Relaxed structures: Cccm SrGa2Te4(010) on P-3m1 La2O2Se(0001)

1 cell of SrGa2Te4(010) on 6 of La2O2Se(0001), with [100] along [1-100]; the film is strained by +5.0% and +4.3% in the plane and −2.5% along its normal. The learned potential PET-MAD placed the film on the substrate, for up to three pairs of terminations. DFT then relaxed up to 6 Å on each side of the interface, with the rest of the substrate held and the rest of the film rigid, and the same atoms of each slab alone.

The interface (16 Ga, 36 La, 36 O, 18 Se, 8 Sr and 32 Te atoms), relaxed in r2SCAN+rVV10:
146
Lattice="0 7.0564 0 -12.222 0 0 0 0 57.6" pbc="T T F"
O -8.15 2.351 7.247
O -4.076 2.351 7.247
O -0.002 2.351 7.247
O -10.187 5.879 7.247
O -6.113 5.879 7.247
O -2.039 5.879 7.247
La -10.188 1.176 7.792
La -6.114 1.176 7.792
La -2.04 1.176 7.792
La -8.151 4.704 7.792
La -4.077 4.704 7.792
La -0.003 4.704 7.792
Se -8.149 0.003 9.872
Se -4.075 0.003 9.872
Se -0.001 0.003 9.872
Se -10.186 3.531 9.872
Se -6.112 3.531 9.872
Se -2.038 3.531 9.872
La -8.148 2.352 11.945
La -4.074 2.352 11.945
La 0 2.352 11.945
La -10.185 5.88 11.945
La -6.111 5.88 11.945
La -2.037 5.88 11.945
O -10.185 1.176 12.576
O -6.111 1.176 12.576
O -2.037 1.176 12.576
O -8.148 4.704 12.576
O -4.074 4.704 12.576
O 0 4.704 12.576
O -8.148 2.352 14.346
O -4.074 2.352 14.346
O 0 2.352 14.346
O -10.185 5.88 14.346
O -6.111 5.88 14.346
O -2.037 5.88 14.346
La -10.185 1.176 14.976
La -6.111 1.176 14.976
La -2.037 1.176 14.976
La -8.148 4.704 14.976
La -4.074 4.704 14.976
La 0 4.704 14.976
Se -8.148 0 17.037
Se -4.074 0 17.037
Se 0 0 17.037
Se -10.185 3.528 17.037
Se -6.111 3.528 17.037
Se -2.037 3.528 17.037
La -8.148 2.352 19.098
La -4.074 2.352 19.098
La 0 2.352 19.098
La -10.185 5.88 19.098
La -6.111 5.88 19.098
La -2.037 5.88 19.098
O -10.185 1.176 19.728
O -6.111 1.176 19.728
O -2.037 1.176 19.728
O -8.148 4.704 19.728
O -4.074 4.704 19.728
O 0 4.704 19.728
O -8.148 2.352 21.498
O -4.074 2.352 21.498
O 0 2.352 21.498
O -10.185 5.88 21.498
O -6.111 5.88 21.498
O -2.037 5.88 21.498
La -10.193 1.184 22.127
La -6.113 1.175 22.117
La -2.031 1.175 22.125
La -12.217 4.708 22.133
La -8.154 4.699 22.126
La -4.073 4.698 22.12
Se -12.213 0.016 24.198
Se -8.184 0.015 24.165
Se -10.197 3.538 24.193
Se -6.088 3.517 24.17
Se -2.045 3.522 24.215
Se -4.064 7.031 24.176
La -6.198 5.915 26.122
La -4.065 2.269 26.213
La -8.163 2.359 26.236
La -1.968 5.89 26.224
La -12.197 2.368 26.314
La -10.186 5.907 26.321
O -6.049 1.203 26.732
O -8.131 4.623 26.693
O -12.172 4.788 26.744
O -2.054 1.067 26.755
O -10.221 1.222 26.776
O -4.237 4.74 26.996
Sr -4.619 4.764 29.284
Te -1.67 3.203 29.373
Te -7.707 6.324 29.366
Te -11.739 6.686 31.137
Ga -7.824 1.098 31.24
Te -9.798 2.849 31.173
Ga -1.486 1.369 31.254
Ga -1.426 4.902 31.441
Te -5.843 2.845 31.489
Ga -7.888 4.632 31.457
Te -3.473 6.696 31.498
Te -1.515 3.019 33.318
Te -7.796 6.521 33.325
Sr -10.768 1.244 34.214
Sr -4.657 1.242 34.218
Te -7.703 2.876 35.092
Te -1.619 6.669 35.092
Ga -7.717 4.786 36.933
Ga -1.595 4.753 36.934
Te -11.792 2.996 37.066
Te -3.634 3.02 37.061
Te -9.747 6.547 37.063
Te -5.682 6.53 37.065
Ga -7.711 1.228 37.19
Ga -1.607 1.255 37.191
Te -7.727 3.145 39.029
Te -1.59 6.402 39.032
Sr -10.768 4.772 39.908
Sr -4.657 4.77 39.912
Te -1.619 3.141 40.786
Te -7.703 6.404 40.786
Ga -1.595 1.225 42.628
Ga -7.717 1.258 42.627
Te -9.747 3.019 42.757
Te -5.682 3.002 42.759
Te -11.792 6.524 42.759
Te -3.634 6.548 42.755
Ga -7.711 4.757 42.884
Ga -1.607 4.783 42.885
Te -1.59 2.874 44.726
Te -7.727 6.674 44.723
Sr -10.768 1.244 45.602
Sr -4.657 1.242 45.606
Te -7.665 3.053 46.474
Te -1.648 6.494 46.474
Ga -1.732 4.588 48.331
Ga -7.577 4.95 48.334
Te -9.631 6.75 48.344
Te -11.895 2.793 48.353
Ga -1.703 1.038 48.576
Ga -7.61 1.453 48.579
Te -3.655 2.811 48.569
Te -5.66 6.736 48.582
Te -7.791 3.326 50.461
Sr -10.775 4.782 50.474
Te -1.538 6.224 50.455

The strained slab of Cccm SrGa2Te4(010) alone (16 Ga, 8 Sr and 32 Te atoms), relaxed in r2SCAN+rVV10:
56
Lattice="0 7.0564 0 -12.222 0 0 0 0 34.56" pbc="T T F"
Sr -4.691 4.782 6.64
Te -1.7 3.313 6.713
Te -7.681 6.247 6.713
Ga -7.833 1.057 8.591
Ga -1.544 1.444 8.588
Te -9.781 2.828 8.596
Te -11.814 6.732 8.592
Te -5.824 2.83 8.828
Ga -7.867 4.618 8.833
Ga -1.508 4.942 8.831
Te -3.554 6.729 8.829
Te -1.586 3.045 10.69
Te -7.79 6.514 10.694
Sr -4.69 1.249 11.59
Sr -10.801 1.251 11.586
Te -7.736 2.883 12.464
Te -1.651 6.676 12.464
Ga -7.75 4.794 14.305
Ga -1.628 4.76 14.306
Te -11.825 3.003 14.437
Te -3.667 3.027 14.433
Te -5.715 6.537 14.437
Te -9.78 6.554 14.435
Ga -7.744 1.236 14.562
Ga -1.64 1.262 14.563
Te -7.76 3.153 16.401
Te -1.623 6.409 16.404
Sr -10.801 4.779 17.28
Sr -4.69 4.777 17.284
Te -1.651 3.148 18.158
Te -7.736 6.411 18.158
Ga -1.628 1.232 20
Ga -7.75 1.266 19.999
Te -9.78 3.026 20.129
Te -5.715 3.009 20.131
Te -11.825 6.531 20.131
Te -3.667 6.556 20.127
Ga -7.744 4.764 20.256
Ga -1.64 4.791 20.257
Te -1.623 2.881 22.098
Te -7.76 6.681 22.095
Sr -4.69 1.249 22.978
Sr -10.801 1.251 22.974
Te -7.697 3.06 23.846
Te -1.681 6.501 23.846
Te -11.928 2.8 25.725
Ga -1.765 4.596 25.703
Ga -7.609 4.957 25.706
Te -9.663 6.757 25.716
Ga -1.736 1.045 25.948
Te -3.687 2.818 25.941
Ga -7.643 1.46 25.951
Te -5.693 6.744 25.954
Te -7.824 3.333 27.832
Sr -10.808 4.789 27.846
Te -1.571 6.231 27.827
